Relaxed structures: amorphous As40S60

A learned potential made each cell by melting and quenching, and DFT then relaxed it at 0 K.

A cell of the glass, with its volume free (As40S60), relaxed in r2SCAN+rVV10:
100
Lattice="13.8607 0 0 0 13.8607 0 0 0 13.8607" pbc="T T T"
S 1.321 8.528 0.057
As 0.576 13.788 0.107
As 6.295 10.32 0.266
S 9.805 0.174 0.842
As 1.217 10.714 0.77
As 10.251 8.133 1.029
As 0.966 4.282 1.065
S 6.427 13.324 1.103
S 10.932 5.977 1.172
S 12.855 11.1 1.276
S 8.074 7.742 1.749
As 2.869 8.234 1.689
As 9.082 1.994 2.032
As 6.237 5.153 2.06
S 0.095 6.12 2.147
S 3.18 13.207 2.13
S 0.118 0.743 2.216
As 2.27 1.449 2.176
As 8.431 12.832 2.179
S 5.125 3.25 2.597
S 11.184 2.448 2.704
S 1.989 10.031 2.811
S 1.942 6.495 2.931
As 5.229 13.645 3.01
As 13.261 11.245 3.539
S 8.022 4.791 3.566
S 5.034 6.336 3.595
As 8.979 6.851 3.623
S 8.366 0.619 3.748
S 5.589 11.571 3.889
As 10.901 4.074 4.259
S 12.658 9.205 4.3
S 8.984 9.999 4.307
S 11.299 12.125 4.359
As 4.968 4.273 4.66
S 1.972 0.878 5.07
S 13.048 3.925 5.118
As 7.602 8.374 5.06
As 3.666 11.411 5.147
S 2.761 4.285 5.24
S 3.702 9.158 5.351
As 10.954 10.177 5.485
As 13.645 0.395 5.635
S 10.079 2.857 5.999
S 4.844 1.609 6.093
As 2.753 2.413 6.555
S 11.978 6.923 6.561
S 5.511 6.332 6.849
S 0.78 12.538 6.828
S 8.66 7.973 7.043
As 12.038 3.407 7.084
As 0.326 6.855 7.224
As 4.96 9.407 7.258
S 4.42 11.586 7.322
S 13.239 1.476 7.564
As 6.104 2.665 7.725
S 13.184 11.411 7.696
As 7.57 6.12 7.845
S 10.209 13.037 7.87
S 7.115 0.74 8.301
S 0.436 4.864 8.326
As 11.461 7.928 8.526
S 3.406 8.328 8.645
As 4.544 6.426 8.931
S 13.674 8.133 9.043
As 12.14 12.851 9.128
As 9.028 1.731 9.204
As 4.003 0.551 9.28
S 4.481 2.828 9.287
S 10.947 5.967 9.614
As 9.178 12.265 9.747
S 6.644 6.907 9.769
S 1.863 0.545 10.043
As 13.012 5.251 10.236
S 5.773 10.58 10.18
S 8.137 3.537 10.285
S 11.09 11.234 10.401
S 12.178 3.147 10.465
S 2.456 11.07 10.496
S 9.284 0.366 10.98
As 7.545 9.638 11.24
S 4.803 13.744 11.27
As 4.039 9.753 11.454
S 2.792 4.055 11.579
As 2.702 13.017 11.687
As 13.835 2.54 11.966
As 4.937 4.705 11.977
S 12.808 0.599 12.541
As 7.999 3.046 12.512
S 10.113 7.925 12.617
As 10.306 5.675 12.841
S 6.416 8.425 12.784
S 7.886 11.296 12.822
S 5.799 2.867 13.031
As 1.998 5.631 13.034
S 8.077 5.229 13.122
S 4.266 11.053 13.343
S 13.041 3.977 13.548
S 2.121 1.607 13.697
S 4.144 6.004 13.704

A cell of the glass, with its volume free (As40S60), relaxed in r2SCAN+rVV10:
100
Lattice="13.717 0 0 0 13.717 0 0 0 13.717" pbc="T T T"
S 8.432 6.364 0.166
As 13.575 6.816 0.679
S 1.491 3.523 0.981
S 11.508 4.401 0.989
As 9.228 4.481 1.208
As 1.76 1.328 1.416
As 4.604 3.326 1.529
S 2.028 6.736 1.531
S 9.745 9.207 1.615
As 7.651 1.352 1.662
As 5.37 12.188 1.79
As 11.267 1.18 1.999
As 8.312 7.421 2.145
S 3.893 1.305 2.228
As 11.841 9.337 2.424
S 6.393 10.24 2.428
As 4.842 8.616 2.473
S 6.597 3.149 2.606
S 12.485 7.2 2.643
As 2.64 10.039 2.637
As 1.735 4.87 2.829
S 13.5 12.7 2.791
S 6.95 13.343 2.985
S 9.389 1.844 3.094
S 11.512 12.893 3.094
S 9.298 5.647 3.174
S 3.535 12.052 3.221
S 3.895 4.521 3.351
S 12.59 2.264 3.54
As 0.672 0.966 3.699
As 9.504 10.771 4.453
S 5.019 7.984 4.657
S 1.944 9.428 4.689
S 11.413 9.607 4.683
As 2.882 7.332 4.79
S 7.857 9.339 5.221
S 13.093 6.852 5.835
S 5.887 12.437 5.791
S 6.82 2.011 5.88
S 9.173 13.666 6.054
As 10.834 6.924 6.342
S 3.097 0.991 6.397
S 9.943 11.815 6.446
As 2.379 12.541 6.449
As 12.869 0.321 6.558
S 13.675 2.472 6.962
S 2.91 7.047 7.02
S 8.204 8.463 7.028
As 7.086 0.118 7.078
S 10.492 4.741 7.084
As 1.52 5.211 7.134
S 6.867 5.259 7.19
As 5.303 10.734 7.202
As 6.32 3.159 7.795
As 13.562 7.929 7.773
S 0.522 12.749 7.809
As 1.865 1.826 8.088
As 11.123 1.228 8.194
S 2.989 3.816 8.155
S 11.323 8.083 8.242
S 3.466 11.65 8.253
As 8.763 5.102 8.502
As 8.605 10.018 8.739
S 8.255 2.94 9.009
S 0.503 6.062 8.979
S 6.637 11.217 8.981
S 9.977 13.232 9.241
S 4.392 8.51 9.609
S 4.641 0.746 9.732
As 4.521 6.304 10.042
S 12.352 1.523 10.104
S 8.295 8.215 10.086
As 11.562 5.617 10.758
As 13.371 11.871 10.847
As 2.719 0.277 10.915
As 4.814 2.721 10.866
S 1.572 10.61 11.003
As 11.069 13.677 11.148
S 11.792 10.254 11.166
As 7.487 0.523 11.335
As 5.076 9.854 11.283
S 10.03 4.144 11.613
S 6.15 6.302 11.632
As 13.044 8.442 11.555
S 13.308 4.517 11.722
S 2.974 5.928 11.71
S 2.776 2.392 11.771
As 7.398 9.042 11.961
S 8.491 11.142 11.952
S 11.233 7.292 12.281
S 9.453 0.999 12.442
S 6.235 1.952 12.564
S 6.97 12.378 12.594
S 3.593 12.922 12.696
As 11.762 3.217 12.76
S 0.006 12.711 12.933
As 1.925 11.445 13.101
As 4.521 6.585 13.229
S 4.203 8.873 13.151
S 0.134 8.918 13.649

A cell of the glass, with its volume free (As40S60), relaxed in r2SCAN+rVV10:
100
Lattice="13.9246 0 0 0 13.9246 0 0 0 13.9246" pbc="T T T"
As 10.387 2.189 0.302
S 5.427 8.855 0.298
S 1.425 6.405 0.427
As 0.628 0.477 0.468
S 2.765 3.273 0.501
As 11.756 7.511 0.629
As 1.717 10.983 0.723
S 3.792 11.93 0.708
S 13.38 9.119 0.782
As 0.898 4.342 1.213
S 7.427 6.651 1.346
S 9.973 8.713 1.314
S 12.443 1.25 1.388
As 5.262 5.839 1.351
As 8.104 4.601 2.005
S 7.121 12.851 1.979
As 0.597 7.665 2.132
As 4.165 9.067 2.138
As 7.346 10.595 2.28
As 10.972 13.614 2.35
S 12.21 11.754 2.364
S 4.383 0.773 2.588
S 12.534 6.592 2.58
S 6.028 4.085 2.653
S 4.407 7.007 3.085
S 1.677 12.659 3.165
S 1.619 4.578 3.348
As 10.529 9.088 3.51
S 5.565 10.184 3.597
As 5.91 13.521 3.798
As 1.308 2.391 3.977
S 8.829 10.542 4.034
As 3.853 2.317 4.203
As 13.534 12.158 4.158
S 11.402 0.639 4.35
S 7.332 1.296 4.383
S 9.759 7.159 4.437
As 2.37 10.809 4.37
S 0.21 10.004 4.502
As 7.54 7.508 4.888
S 11.56 4.123 5.004
S 7.34 5.402 5.778
S 11.343 11.319 5.973
S 4.231 1.074 6.063
S 0.947 2.838 6.131
As 10.391 13.362 6.055
S 13.17 6.942 6.252
S 2.431 11.957 6.298
As 6.361 1.862 6.371
As 12.566 2.65 6.423
S 2.777 8.401 6.373
As 11.38 5.577 6.73
S 7.536 8.373 7.034
As 12.572 12.845 7.143
As 1.898 10.135 7.583
S 7.05 0.148 7.667
As 7.969 6.258 7.796
S 12.465 4.12 8.138
S 13.7 7.242 8.202
As 4.105 8.04 8.287
As 12.732 9.254 8.608
S 6.073 5.394 8.757
S 3.703 10.157 8.973
S 13.646 1.114 9.053
S 9.801 1.272 9.089
S 11.77 12.312 9.169
As 3.057 13.824 9.323
As 7.502 1.629 9.354
S 1.638 1.73 9.407
S 10.717 8.559 9.541
S 1.358 12.199 9.639
S 4.58 2.135 9.664
S 2.628 7.264 9.926
As 3.115 5.081 10.047
As 7.811 8.789 10.224
S 7.735 11.034 10.339
As 13.428 13.217 10.435
As 10.824 2.463 10.675
S 9.243 4.129 10.72
S 5.633 8.286 10.745
S 13.621 9.429 10.688
As 6.381 6.081 10.892
S 7.127 0.332 11.141
S 1.343 4.614 11.413
S 3.58 13.525 11.515
As 11.568 8.993 11.586
As 5.081 1.33 11.656
S 4.627 5.131 11.837
S 10.949 11.168 12.093
As 2.212 2.683 12.256
S 10.226 0.997 12.378
S 8.642 8.647 12.364
As 8.733 10.934 12.423
S 0.13 1.818 12.636
As 9.421 5.043 12.769
S 2.312 9.731 12.792
As 4.394 10.535 12.916
S 0.37 12.44 13.412
S 11.368 4.12 13.557
S 7.99 3.582 13.792

A cell of the glass, with its volume free (As40S60), relaxed in r2SCAN+rVV10:
100
Lattice="13.7177 0 0 0 13.7177 0 0 0 13.7177" pbc="T T T"
As 11.408 0.564 0.024
S 12.235 9.568 0.009
As 9.892 4.763 0.119
S 8.312 8.988 0.161
S 0.139 3.792 0.3
S 2.763 11.312 0.444
As 2.343 3.245 0.498
S 10.291 12.36 0.505
As 11.011 8.08 0.755
S 4.421 0.41 0.929
S 6.631 3.112 1.169
As 6.534 5.385 1.152
As 1.082 0.318 1.545
As 1.924 9.446 1.479
S 8.67 5.861 1.744
S 0.497 6.887 1.836
S 7.184 11.825 1.765
S 3.961 8.507 2.004
S 13.218 12.504 1.971
As 8.647 10.178 2.126
As 3.134 12.722 2.153
S 9.488 1.706 2.536
As 0.154 5.029 3.064
S 11.583 5.138 3.077
As 7.648 2.894 3.165
As 3.673 5.783 3.313
S 5.976 5.783 3.346
S 0.653 1.392 3.516
S 7.188 9.137 3.523
S 6.232 1.163 3.635
S 1.818 10.186 3.941
As 11.117 2.08 4.127
As 3.741 9.185 4.19
As 13.494 13.134 4.245
S 11.72 8.635 4.35
S 3.336 3.88 4.636
S 8.402 7.863 4.568
As 5.864 11.873 4.921
S 11.369 13.637 4.855
S 0.189 6.348 5.002
As 11.676 6.433 4.989
As 7.578 13.692 4.965
S 3.372 7.07 5.114
As 9.902 9.413 5.419
As 5.262 3.58 5.736
S 9.651 2.799 5.761
S 4.164 13.097 5.768
S 12.885 3.164 6.471
S 1.01 0.426 6.639
As 5.852 8.82 6.69
S 6.758 10.944 6.777
S 7.148 0.791 7.037
S 5.477 5.333 7.124
S 3.937 2.247 7.43
S 9.885 12.205 7.396
As 10.899 3.649 7.462
As 0.731 4.492 7.532
S 10.289 8.498 7.491
S 13.13 11.007 7.548
As 8.555 7.007 7.582
S 3.841 9.323 7.593
As 1.422 12.118 7.616
As 5.085 0.177 7.651
S 12.973 5.899 8.535
S 6.914 8.202 8.599
As 0.062 1.144 8.663
As 11.759 12.432 8.659
As 0.587 7.762 8.819
As 6.355 4.105 8.885
S 10.499 1.924 8.957
As 8.919 11.023 9.079
S 4.272 3.138 9.212
S 1.099 3.108 9.313
S 9.19 5.878 9.461
S 2.424 6.643 9.583
S 1.38 13.217 9.615
As 3.817 8.427 9.71
S 2.374 10.152 10.099
S 7.785 12.769 10.136
S 10.813 11.178 10.315
As 5.647 12.041 10.413
S 5.788 5.523 10.528
S 13.219 8.215 10.747
As 11.305 2.698 10.95
As 7.818 6.372 11.213
S 13.292 1.46 11.445
S 5.452 0.329 11.499
As 0.9 9.677 11.788
S 9.933 1.387 12.143
S 5.903 10.45 12.052
S 3.064 2.446 12.222
S 8.33 4.416 12.204
S 12.761 13.348 12.154
As 8.147 10.607 12.27
As 3.461 0.231 12.592
S 11.02 6.462 12.847
S 2.318 8.318 12.933
As 0.849 6.056 13.432
S 2.998 5.333 13.54
As 8.148 12.728 13.643

A cell of the glass, with its volume free (As40S60), relaxed in r2SCAN+rVV10:
100
Lattice="13.892 0 0 0 13.892 0 0 0 13.892" pbc="T T T"
S 7.182 3.724 0.057
S 12.279 1.522 0.437
As 6.071 5.691 0.471
As 2.437 7.686 0.885
S 8.532 8.179 0.877
S 12.034 9.054 0.893
S 8.343 0.798 0.956
S 3.554 13.09 1.01
S 1.059 3.584 1.337
As 12.66 3.583 1.355
As 10.622 7.341 1.439
S 4.564 8.337 1.414
S 4.792 2.077 1.67
As 13.866 0.548 1.79
S 1.467 9.551 1.846
S 6.761 11.524 1.941
As 9.02 11.523 1.979
S 13.065 12.317 1.951
As 6.791 3.15 2.202
S 9.416 13.765 2.41
S 5.845 5.232 2.648
S 9.381 4.714 2.738
As 13.38 8.859 2.719
S 13.696 6.59 2.786
S 10.243 8.005 3.585
As 4.239 8.727 3.701
S 2.386 0.949 3.77
S 12.809 1.128 3.837
S 4.063 10.983 3.793
As 4.337 2.053 3.86
As 11.965 12.915 3.863
As 6.298 11.161 4.144
As 8.773 6.332 4.203
S 6.446 8.846 4.205
As 10.77 3.855 4.43
S 5.883 0.588 4.626
As 13.23 6.636 5.02
S 9.639 2.053 5.118
S 13.337 11.965 5.43
S 13.57 4.441 5.517
As 1.539 1.686 5.749
S 1.259 7.57 5.772
S 9.981 5.401 5.936
S 2.844 3.545 6.158
S 6.677 3.715 6.177
As 5.673 1.685 6.678
S 8.908 10.239 6.767
S 2.711 0.079 6.858
As 8.628 2.912 6.994
S 10.491 13.389 6.997
As 12.72 13.514 6.98
As 13.742 8.858 7.099
As 1.183 4.653 7.236
S 5.169 10.091 7.237
S 7.594 0.939 7.627
As 7.197 9.137 7.797
S 12.45 7.18 8
As 9.694 11.713 8.337
S 0.329 2.896 8.423
S 11.615 10.589 8.773
S 1.041 9.014 9.019
As 13.249 12.111 8.991
As 2.762 0.628 9.063
S 4.808 13.465 9.208
S 3.865 2.634 9.303
As 4.834 10.209 9.477
S 4.361 7.943 9.645
S 7.114 10.255 9.79
S 10.683 5.597 9.99
As 9.421 7.483 9.998
As 13.404 7.641 10.026
As 9.267 1.732 10.146
S 0.96 5.892 10.329
S 12.325 13.668 10.308
As 13.553 4.021 10.351
As 5.348 1.394 10.5
S 7.924 3.545 10.556
S 7.709 6.782 11.337
S 8.263 0.026 11.367
S 10.799 2.533 11.619
S 4.324 5.432 11.683
S 10.272 8.706 11.749
S 1.025 2.984 11.816
As 9.618 4.509 11.75
As 1.841 12.023 11.836
As 4.55 7.704 11.851
S 13.802 10.784 12.024
S 3.935 1.002 12.242
As 12.714 12.729 12.417
S 2.424 8.303 12.545
As 8.171 8.714 12.606
S 5.218 11.521 12.554
S 0.797 13.708 12.951
As 9.64 13.846 13.158
As 0.932 4.738 13.25
S 12.503 4.957 13.441
S 3.956 5.042 13.65
S 9.21 11.614 13.629
As 5.291 13.625 13.577
As 3.313 11.142 13.727

A cell of the glass, with its volume free (As40S60), relaxed in r2SCAN+rVV10:
100
Lattice="13.8857 0 0 0 13.8857 0 0 0 13.8857" pbc="T T T"
As 1.627 12.645 0.241
S 9.003 13.801 0.312
S 12.587 8.337 0.411
As 5.029 8.019 0.645
S 10.414 4.762 0.709
As 8.447 5.9 0.759
S 3.596 2.361 0.992
S 2.888 7.485 0.984
S 3.172 11.026 0.96
S 13.503 11.901 1.028
S 7.012 11.122 1.181
S 9.207 7.986 1.255
S 0.976 4.398 1.492
As 9.159 11.83 1.492
As 13.26 2.816 1.59
As 1.908 9.346 1.801
As 9.94 2.839 1.906
S 7.668 3.041 1.862
As 11.244 7.583 2.136
S 5.412 5.273 2.445
As 7.6 5.019 2.968
As 6.5 0.097 3.114
As 6.111 10.339 3.104
S 11.184 9.529 3.274
S 0.158 1.861 3.534
S 8.669 0.444 3.886
S 2.884 9.684 3.864
As 13.374 9.815 3.865
As 5.032 6.964 3.951
S 0.123 7.634 3.994
S 12.606 12.786 4.04
S 10.176 3.505 4.071
As 11.983 4.92 4.119
S 7.919 9.228 4.054
S 12.312 0.926 4.157
S 5.411 1.569 4.392
S 5.885 12.223 4.39
S 2.998 6.147 4.568
As 1.989 8.115 5.219
S 10.941 6.411 5.478
S 6.294 6.141 5.657
S 8.382 0.674 5.872
As 6.931 2.433 5.902
S 13.186 4.143 5.879
As 7.698 10.083 6.128
S 13.235 10.123 6.116
As 12.787 12.34 6.275
S 5.433 9.531 6.429
S 10.547 12.181 6.582
S 3.814 3.736 6.781
As 4.59 5.855 7.136
S 8.892 8.414 7.14
As 11.804 5.31 7.289
As 5.203 11.5 7.499
S 2.961 11.62 7.555
As 0.314 1.514 7.675
S 6.297 1.585 7.899
S 13.038 7.099 7.881
S 12.019 1.516 8.347
S 8.175 12.28 8.573
As 4.834 3.118 8.727
As 3.038 13.613 8.679
S 6.008 5.074 8.762
S 2.044 7.199 8.92
As 10.443 12.375 8.867
S 0.707 3.313 9.026
S 0.851 13.679 9.155
As 9.046 9.157 9.288
S 11.011 10.297 9.555
S 5.467 10.538 9.583
As 9.594 3.449 9.803
As 0.122 6.448 9.836
S 9.874 7.143 10.012
As 12.957 2.272 10.309
As 3.818 7.5 10.286
As 7.159 11.693 10.53
S 8.928 1.459 10.69
S 6.002 13.64 10.761
S 11.541 3.918 10.944
As 3.908 12.769 10.951
S 13.452 8.224 11.159
S 8.314 4.584 11.296
S 3.011 9.143 11.595
S 3.661 5.742 11.705
S 6.426 8.009 11.688
S 3.162 0.876 11.888
S 10.02 7.615 12.002
S 5.829 2.847 12.149
S 1.068 11.948 12.051
S 11.888 13.336 12.083
As 9.733 12.72 12.309
As 8.055 2.668 12.488
As 12.214 6.955 12.54
As 5.004 9.608 12.584
As 12.854 11.372 12.782
As 5.594 6.225 12.854
As 4.847 1.184 13.377
S 10.024 10.794 13.524
As 1.942 3.271 13.627
S 0.261 1.71 13.708
